Relaxed crystal structures

NaBeBO3 (P63/m), relaxed in r2SCAN+rVV10:
{"group": "P6_3/m", "cell": {"a": 4.667, "c": 6.297}, "sites": [["Na", "2b", 0, 0, 0], ["B", "2c", "1/3", "2/3", 0.25], ["Be", "2d", "2/3", "1/3", 0.25], ["O", "6h", 0.372, 0.3934, 0.25]]}

KBeBO3 (P63/m), relaxed in r2SCAN+rVV10:
{"group": "P6_3/m", "cell": {"a": 4.826, "c": 7.33}, "sites": [["K", "2b", 0, 0, 0], ["B", "2c", "1/3", "2/3", 0.25], ["Be", "2d", "2/3", "1/3", 0.25], ["O", "6h", 0.4064, 0.4259, 0.25]]}

KBeBO3 (Cc), relaxed in r2SCAN+rVV10:
{"group": "Cc", "cell": {"a": 6.788, "b": 6.063, "c": 8.26, "beta": 109.52}, "sites": [["K", "4a", 0.437, 0.1293, 0.833], ["Be", "4a", 0.8529, 0.1245, 0.669], ["B", "4a", 0.0199, 0.1337, -0.0002], ["O", "4a", 0.0347, 0.146, 0.8388], ["O", "4a", 0.1714, 0.217, 0.1408], ["O", "4a", 0.8503, 0.0293, 0.022]]}

NaBeBO3 (Cc), relaxed in r2SCAN+rVV10:
{"group": "Cc", "cell": {"a": 5.93, "b": 6.768, "c": 7.647, "beta": 108.31}, "sites": [["Na", "4a", 0.43, 0.058, 0.833], ["Be", "4a", 0.8395, 0.1105, 0.6761], ["B", "4a", 0.0022, 0.1498, 0.0069], ["O", "4a", 0.0585, 0.1567, 0.845], ["O", "4a", 0.1208, 0.2596, 0.1578], ["O", "4a", 0.8221, 0.0285, 0.0172]]}

KBeBO3 (C2/m), relaxed in r2SCAN+rVV10:
{"group": "C2/m", "cell": {"a": 7.015, "b": 6.568, "c": 6.135, "beta": 92.66}, "sites": [["K", "4i", 0.2726, 0, 0.3694], ["Be", "4g", 0, 0.1818, 0], ["B", "4i", 0.6705, 0, 0.1562], ["O", "4i", 0.8527, 0, 0.0803], ["O", "8j", 0.5828, 0.1813, 0.2001]]}

NaBeBO3 (C2/m), relaxed in r2SCAN+rVV10:
{"group": "C2/m", "cell": {"a": 6.769, "b": 6.395, "c": 5.716, "beta": 100.83}, "sites": [["Na", "4i", 0.307, 0, 0.3489], ["Be", "4g", 0, 0.1815, 0], ["B", "4i", 0.6827, 0, 0.1769], ["O", "4i", 0.8467, 0, 0.0665], ["O", "8j", 0.5984, 0.1846, 0.231]]}

KMgBO3 (C2/m), relaxed in r2SCAN+rVV10:
{"group": "C2/m", "cell": {"a": 7.234, "b": 7.304, "c": 6.564, "beta": 96.26}, "sites": [["K", "4i", 0.2932, 0, 0.3684], ["Mg", "4g", 0, 0.1972, 0], ["B", "4i", 0.6799, 0, 0.1786], ["O", "4i", 0.8307, 0, 0.0642], ["O", "8j", 0.6061, 0.1637, 0.234]]}

KBeBO3 (C2/m), relaxed in r2SCAN:
{"group": "C2/m", "cell": {"a": 7.081, "b": 6.575, "c": 6.215, "beta": 93.88}, "sites": [["K", "4i", 0.2816, 0, 0.3633], ["Be", "4g", 0, 0.1819, 0], ["B", "4i", 0.6761, 0, 0.1547], ["O", "4i", 0.8561, 0, 0.0814], ["O", "8j", 0.5892, 0.181, 0.1965]]}

KBeBO3 (P21), relaxed in r2SCAN+rVV10:
{"group": "P2_1", "cell": {"a": 4.848, "b": 4.503, "c": 6.197, "beta": 92.79}, "sites": [["K", "2a", 0.2644, 0.886, 0.3762], ["Be", "2a", 0.8251, -0.0769, 0.0105], ["B", "2a", 0.6776, 0.4619, 0.1548], ["O", "2a", 0.8766, 0.278, 0.0678], ["O", "2a", 0.7598, 0.7373, 0.2284], ["O", "2a", 0.4137, 0.3652, 0.1765]]}

NaMgBO3 (C2/m), relaxed in r2SCAN+rVV10:
{"group": "C2/m", "cell": {"a": 7.036, "b": 7.255, "c": 5.978, "beta": 98.24}, "sites": [["Na", "4i", 0.3248, 0, 0.3624], ["Mg", "4g", 0, 0.196, 0], ["B", "4i", 0.679, 0, 0.19], ["O", "4i", 0.8152, 0, 0.0416], ["O", "8j", 0.6093, 0.1633, 0.2601]]}
